Relaxed surfaces of Bi2Sb2Se5Te (P21/m)

Miller indices refer to the conventional cell with roughly a = 7.2 Å, b = 12.4 Å, c = 13.8 Å, beta = 100.1°. A slab's termination, or an adsorbate's site, needn't be the most stable one. Unless it was free, the lattice is the bulk crystal's, which may come from another functional.

A (001) slab (8 Bi, 8 Sb, 20 Se and 4 Te atoms), relaxed in r2SCAN+rVV10:
40
Lattice="7.2014 0 0 0 12.3925 0 0 0 25.3784" pbc="T T F"
Te 6.671 7.122 7.222
Te 6.671 11.467 7.222
Se 0.026 3.098 7.283
Se 3.136 0.869 7.426
Se 3.136 5.328 7.426
Se 3.2 9.294 7.518
Sb 0.913 1.161 8.78
Sb 0.913 5.035 8.78
Sb 4.26 7.144 8.875
Sb 4.26 11.444 8.875
Bi 0.731 9.294 8.998
Se 5.565 1.036 10.978
Se 2.007 3.098 10.952
Se 5.565 5.16 10.978
Se 1.94 7.262 10.974
Se 5.599 9.294 11
Se 1.94 11.327 10.974
Bi 6.892 3.098 12.574
Bi 3.254 1.01 12.704
Bi 3.254 5.186 12.704
Bi 6.694 7.206 12.675
Bi 6.694 11.382 12.675
Bi 3.055 9.294 12.805
Se 0.806 1.066 14.404
Se 4.348 3.098 14.378
Se 0.806 5.13 14.404
Se 4.383 7.232 14.4
Se 0.74 9.294 14.427
Se 4.383 11.356 14.4
Bi 2.015 3.098 16.381
Sb 5.688 0.948 16.504
Sb 5.688 5.248 16.504
Sb 1.833 7.357 16.599
Sb 1.833 11.232 16.599
Se 6.748 3.098 17.861
Se 6.812 7.065 17.953
Se 6.812 11.524 17.953
Se 2.72 9.294 18.095
Te 3.277 0.925 18.156
Te 3.277 5.271 18.156
